Relaxed structures from a DFT study of Al on Cu's site at the 1/2⟨110⟩ edge dislocation in Cu (Fm-3m)

They can include metastable forms and reference structures, such as a clean host or a free molecule. Learned potentials proposed many of the starting structures, and made any amorphous part.

The defect in the perfect supercell (AlCu287), relaxed in PBEsol with the first 48 atoms held:
288
Lattice="20.1574 0 0 10.0787 18.5157 0 0 0 8.7284" pbc="T T T"
Cu 5.039 6.172 0
Cu 7.559 6.172 0
Cu 10.079 6.172 0
Cu 12.598 6.172 0
Cu 8.819 2.057 0.727
Cu 16.378 8.229 0.727
Cu 18.898 8.229 0.727
Cu 21.417 8.229 0.727
Cu 18.898 14.401 0.727
Cu 7.559 4.115 1.455
Cu 10.079 4.115 1.455
Cu 17.638 10.287 1.455
Cu 20.157 10.287 1.455
Cu 8.819 0 2.182
Cu 6.299 6.172 2.182
Cu 8.819 6.172 2.182
Cu 11.339 6.172 2.182
Cu 18.898 12.344 2.182
Cu 15.118 8.229 2.91
Cu 17.638 8.229 2.91
Cu 20.157 8.229 2.91
Cu 22.677 8.229 2.91
Cu 8.819 4.115 3.637
Cu 18.898 10.287 3.637
Cu 5.039 6.172 4.364
Cu 7.559 6.172 4.364
Cu 10.079 6.172 4.364
Cu 12.598 6.172 4.364
Cu 8.819 2.057 5.092
Cu 16.378 8.229 5.092
Cu 18.898 8.229 5.092
Cu 21.417 8.229 5.092
Cu 18.898 14.401 5.092
Cu 7.559 4.115 5.819
Cu 10.079 4.115 5.819
Cu 17.638 10.287 5.819
Cu 20.157 10.287 5.819
Cu 8.819 0 6.546
Cu 6.299 6.172 6.546
Cu 8.819 6.172 6.546
Cu 11.339 6.172 6.546
Cu 18.898 12.344 6.546
Cu 15.118 8.229 7.274
Cu 17.638 8.229 7.274
Cu 20.157 8.229 7.274
Cu 22.677 8.229 7.274
Cu 8.819 4.115 8.001
Cu 18.898 10.287 8.001
Cu 0.01 0.016 0
Cu 2.528 0.003 0.001
Cu 5.043 0.001 0
Cu 7.56 0.001 0
Cu 10.077 0 0.001
Cu 12.594 0.001 0.002
Cu 15.11 0.003 0.002
Cu 17.627 0.015 0.001
Cu 15.117 6.173 0
Cu 22.677 6.173 0
Cu 7.559 12.336 0.005
Cu 10.08 12.336 0.004
Cu 12.599 12.343 -0.001
Cu 17.638 12.344 -0.001
Cu 20.157 12.343 0
Cu 22.676 12.343 0
Cu 25.196 12.342 0.001
Cu 1.265 2.065 0.726
Cu 3.782 2.059 0.728
Cu 6.3 2.058 0.727
Cu 11.337 2.058 0.729
Cu 13.855 2.059 0.729
Cu 16.372 2.066 0.727
Cu 18.897 2.066 0.723
Cu 6.299 8.228 0.729
Cu 8.819 8.227 0.729
Cu 11.338 8.228 0.729
Cu 13.858 8.23 0.728
Cu 23.937 8.23 0.728
Cu 8.819 14.386 0.741
Cu 11.343 14.398 0.73
Cu 13.861 14.401 0.725
Cu 16.38 14.401 0.726
Cu 21.415 14.4 0.726
Cu 23.934 14.402 0.727
Cu 26.451 14.398 0.731
Cu 2.522 4.118 1.455
Cu 5.04 4.115 1.455
Cu 12.597 4.115 1.455
Cu 15.116 4.118 1.455
Cu 17.637 4.119 1.452
Cu 20.158 4.119 1.452
Cu 7.559 10.284 1.458
Cu 10.078 10.284 1.458
Cu 12.598 10.287 1.456
Cu 15.118 10.286 1.454
Cu 22.676 10.286 1.455
Cu 25.197 10.287 1.456
Cu 10.089 16.459 1.467
Cu 12.608 16.46 1.454
Cu 15.123 16.459 1.455
Cu 17.639 16.459 1.454
Cu 20.156 16.458 1.455
Cu 22.672 16.459 1.456
Cu 25.186 16.461 1.456
Cu 27.706 16.459 1.467
Cu 1.267 0.003 2.181
Cu 3.786 0.002 2.184
Cu 6.302 0.001 2.183
Cu 11.335 0.001 2.184
Cu 13.851 0.003 2.185
Cu 16.37 0.004 2.182
Cu 18.898 0.004 2.177
Cu 3.78 6.173 2.182
Cu 13.857 6.173 2.182
Cu 16.377 6.173 2.181
Cu 18.897 6.174 2.18
Cu 21.417 6.173 2.182
Cu 8.819 12.338 2.192
Cu 11.338 12.343 2.185
Cu 13.859 12.344 2.18
Cu 16.379 12.343 2.18
Cu 21.416 12.343 2.181
Cu 23.936 12.344 2.182
Cu 26.457 12.343 2.186
Cu 2.522 2.058 2.909
Cu 5.042 2.059 2.91
Cu 7.56 2.058 2.91
Cu 10.077 2.058 2.911
Cu 12.596 2.059 2.912
Cu 15.115 2.059 2.911
Cu 17.636 2.059 2.903
Cu 20.158 2.059 2.903
Cu 5.039 8.23 2.91
Cu 7.559 8.228 2.911
Cu 10.079 8.228 2.911
Cu 12.598 8.23 2.91
Cu 10.08 14.4 2.918
Cu 12.602 14.401 2.909
Cu 15.121 14.4 2.907
Cu 17.639 14.401 2.908
Cu 20.157 14.401 2.909
Cu 22.675 14.4 2.908
Cu 25.193 14.401 2.91
Cu 27.714 14.4 2.918
Cu 3.781 4.115 3.637
Cu 6.3 4.115 3.637
Cu 11.338 4.115 3.638
Cu 13.857 4.115 3.638
Cu 16.378 4.115 3.635
Cu 18.897 4.118 3.632
Cu 21.418 4.115 3.635
Cu 6.299 10.286 3.639
Cu 8.819 10.283 3.642
Cu 11.339 10.286 3.639
Cu 13.859 10.286 3.636
Cu 16.379 10.286 3.636
Cu 21.416 10.286 3.636
Cu 23.936 10.286 3.636
Cu 11.349 16.458 3.636
Cu 13.865 16.458 3.636
Cu 16.381 16.459 3.636
Cu 18.898 16.458 3.637
Cu 21.414 16.458 3.638
Cu 23.931 16.458 3.637
Cu 26.446 16.459 3.637
Cu 28.977 16.458 3.637
Cu 0.003 0.001 4.355
Cu 2.524 0 4.363
Cu 5.042 0.001 4.366
Cu 7.56 0.001 4.364
Cu 10.078 0 4.365
Cu 12.596 0.001 4.367
Cu 15.115 0 4.365
Cu 17.637 0.001 4.355
Cu 15.118 6.172 4.364
Cu 17.638 6.173 4.363
Cu 20.157 6.173 4.363
Cu 22.677 6.171 4.364
Cu 7.559 12.342 4.37
Cu 10.081 12.341 4.37
Cu 12.602 12.342 4.363
Cu 15.121 12.342 4.362
Cu 17.639 12.343 4.363
Cu 20.157 12.343 4.364
Cu 22.675 12.342 4.363
Cu 25.194 12.343 4.364
Cu 1.26 2.058 5.088
Cu 3.781 2.057 5.092
Cu 6.3 2.058 5.092
Cu 11.338 2.058 5.093
Cu 13.858 2.057 5.093
Cu 16.379 2.058 5.089
Cu 18.898 2.064 5.082
Cu 6.299 8.228 5.092
Cu 8.819 8.227 5.093
Cu 11.339 8.228 5.093
Cu 13.859 8.228 5.092
Cu 23.936 8.228 5.092
Cu 8.819 14.397 5.096
Cu 11.347 14.398 5.092
Cu 13.866 14.399 5.088
Cu 16.381 14.4 5.089
Cu 21.415 14.4 5.091
Cu 23.931 14.399 5.09
Cu 26.45 14.398 5.093
Cu 2.52 4.114 5.818
Cu 5.04 4.115 5.819
Cu 12.598 4.115 5.82
Cu 15.119 4.114 5.818
Cu 17.638 4.117 5.816
Cu 20.158 4.117 5.816
Cu 7.559 10.283 5.821
Cu 10.08 10.283 5.822
Cu 12.601 10.283 5.819
Cu 15.12 10.286 5.818
Cu 22.676 10.286 5.819
Cu 25.195 10.283 5.819
Cu 10.09 16.458 5.806
Cu 12.609 16.456 5.817
Cu 15.124 16.458 5.818
Cu 17.639 16.459 5.819
Cu 20.156 16.458 5.819
Cu 22.672 16.458 5.819
Cu 25.188 16.456 5.819
Cu 27.707 16.458 5.807
Cu 1.266 0.003 6.542
Cu 3.783 0 6.546
Cu 6.301 0.001 6.547
Cu 11.337 0 6.547
Cu 13.856 0 6.548
Cu 16.373 0.003 6.543
Cu 18.898 0.015 6.533
Cu 3.779 6.171 6.546
Cu 13.859 6.171 6.546
Cu 16.378 6.173 6.545
Cu 18.898 6.174 6.544
Cu 21.418 6.173 6.545
Cu 11.345 12.335 6.546
Cu 13.862 12.342 6.545
Cu 16.38 12.343 6.545
Cu 21.416 12.343 6.546
Cu 23.935 12.342 6.546
Cu 26.452 12.336 6.547
Cu 8.82 12.335 6.551
Cu 2.521 2.059 7.273
Cu 5.041 2.058 7.274
Cu 7.56 2.058 7.274
Cu 10.079 2.058 7.274
Cu 12.598 2.058 7.275
Cu 15.118 2.058 7.274
Cu 17.637 2.065 7.27
Cu 20.158 2.065 7.269
Cu 5.039 8.228 7.274
Cu 7.559 8.227 7.275
Cu 10.079 8.227 7.275
Cu 12.599 8.228 7.274
Cu 10.089 14.386 7.273
Cu 12.607 14.398 7.271
Cu 15.123 14.4 7.272
Cu 17.64 14.401 7.273
Cu 20.157 14.4 7.273
Cu 22.674 14.4 7.273
Cu 25.189 14.398 7.272
Cu 27.707 14.385 7.273
Cu 3.78 4.115 8.001
Cu 6.3 4.115 8.001
Cu 11.338 4.115 8.001
Cu 13.858 4.115 8.001
Cu 16.377 4.118 7.999
Cu 18.898 4.121 7.998
Cu 21.418 4.118 7.999
Cu 6.298 10.283 8.003
Cu 8.819 10.28 8.004
Cu 11.339 10.283 8.003
Cu 13.859 10.286 8.001
Cu 16.378 10.286 8.001
Cu 21.417 10.286 8.001
Cu 23.936 10.286 8.001
Cu 11.358 16.459 8.001
Cu 13.87 16.458 8.001
Cu 16.383 16.459 8.001
Cu 18.898 16.458 8.001
Cu 21.413 16.458 8.001
Cu 23.926 16.458 8.001
Cu 26.437 16.458 8.001
Al 28.977 16.458 8.001
Cu 17.637 6.174 8.727
Cu 20.158 6.174 8.727
Cu 15.119 12.344 8.727
